Relaxed structures: NiAl with In on 5 of 10 Al sites

The cell and atoms relaxed within their starting symmetry. The learned potential PET-MAD chose the sites of any additives.

The crystal (AlInNi2), relaxed in r2SCAN:
{"group": "P4/mmm", "cell": {"a": 2.931, "c": 6.251}, "sites": [["Al", "1c", 0.5, 0.5, 0], ["In", "1d", 0.5, 0.5, 0.5], ["Ni", "2g", 0, 0, 0.2159]]}
